Relaxed structures: bilayer Ta2Te

The layers stand free in vacuum.

One layer alone (4 Ta and 2 Te atoms), relaxed in r2SCAN+rVV10:
6
Lattice="3.4502 0 0 0 3.4502 0 0 0 34.56" pbc="T T F"
Te 0 1.725 18.913
Ta 1.725 0 20.435
Ta 0 1.725 21.957
Ta 1.725 0 23.491
Ta 0 1.725 25.013
Te 1.725 0 26.534
